Relaxed crystal structures

AgMnF4 (P21/c), relaxed in r2SCAN:
{"group": "P2_1/c", "cell": {"a": 5.606, "b": 5.256, "c": 5.314, "beta": 95.15}, "sites": [["Ag", "2a", 0, 0, 0], ["Mn", "2d", 0.5, 0, 0.5], ["F", "4e", 0.2011, 0.1295, 0.4079], ["F", "4e", 0.3826, 0.8294, 0.7735]]}

MgNi2F6 (P-31m), relaxed in r2SCAN:
{"group": "P-31m", "cell": {"a": 5.027, "c": 4.428}, "sites": [["Mg", "1a", 0, 0, 0], ["Ni", "2d", "1/3", "2/3", 0.5], ["F", "6k", 0.3303, 0, 0.255]]}

MgNi2F6 (P42/mnm), relaxed in r2SCAN:
{"group": "P4_2/mnm", "cell": {"a": 4.639, "c": 9.181}, "sites": [["Mg", "2a", 0, 0, 0], ["Ni", "4e", 0, 0, 0.3332], ["F", "4f", 0.3013, 0.3013, 0], ["F", "8j", 0.3041, 0.3041, 0.3356]]}

Rb2NiF4 (I4/mmm), relaxed in r2SCAN:
{"group": "I4/mmm", "cell": {"a": 4.086, "c": 13.714}, "sites": [["Rb", "4e", 0, 0, 0.3537], ["Ni", "2a", 0, 0, 0], ["F", "4c", 0, 0.5, 0], ["F", "4e", 0, 0, 0.1458]]}

Cr(BF4)F (C2/c), relaxed in r2SCAN:
{"group": "C2/c", "cell": {"a": 7.478, "b": 8.069, "c": 7.14, "beta": 117.11}, "sites": [["Cr", "4a", 0, 0, 0], ["B", "4e", 0, 0.3343, 0.25], ["F", "4e", 0, 0.9084, 0.25], ["F", "8f", 0.0784, 0.2293, 0.1437], ["F", "8f", 0.1539, 0.429, 0.3955]]}

KMnF4 (P21/c), relaxed in r2SCAN:
{"group": "P2_1/c", "cell": {"a": 5.919, "b": 5.568, "c": 5.213, "beta": 89.93}, "sites": [["K", "2a", 0, 0, 0], ["Mn", "2d", 0.5, 0, 0.5], ["F", "4e", 0.2094, 0.0976, 0.453], ["F", "4e", 0.4066, 0.8235, 0.7869]]}
